Relaxed surfaces of FeCoPt2 (P4/mmm)

Miller indices refer to the conventional cell with roughly a = 3.8 Å, c = 3.7 Å. A slab's termination, or an adsorbate's site, needn't be the most stable one. Unless it was free, the lattice is the bulk crystal's, which may come from another functional.

A (212) slab (9 Co, 9 Fe and 18 Pt atoms, net moment 55.3 μB), relaxed in r2SCAN with the first 16 atoms held:
36
Lattice="5.3406 0 0 2.593 8.1129 0 0 0 24.9325" pbc="T T F"
Pt 1.451 4.109 10.261
Co 4.121 4.109 10.261
Pt 2.825 1.861 10.891
Fe 5.495 1.861 10.891
Co 4.121 7.726 11.521
Pt 6.792 7.726 11.521
Pt 2.825 5.478 12.151
Fe 5.495 5.478 12.151
Co 1.528 3.231 12.781
Pt 4.199 3.231 12.781
Fe 2.902 0.983 13.411
Pt 5.573 0.983 13.411
Pt 4.199 6.848 14.042
Co 6.869 6.848 14.042
Fe 2.902 4.6 14.672
Pt 5.573 4.6 14.672
Pt 2.544 7.168 7.228
Fe 5.333 7.163 7.27
Pt 3.977 4.956 7.78
Co 6.691 4.987 7.798
Pt 5.363 2.742 8.403
Fe 2.766 2.768 8.441
Pt 1.476 0.551 8.915
Co 4.12 0.517 8.954
Fe 2.757 6.382 9.636
Pt 5.405 6.371 9.661
Pt 1.626 2.334 15.262
Co 4.273 2.331 15.305
Pt 2.959 0.046 15.998
Fe 0.29 0.07 15.95
Co 4.284 5.947 16.553
Pt 7.004 5.965 16.55
Pt 3.057 3.749 17.147
Fe 5.68 3.691 17.098
Pt 4.484 1.515 17.704
Co 1.714 1.554 17.678
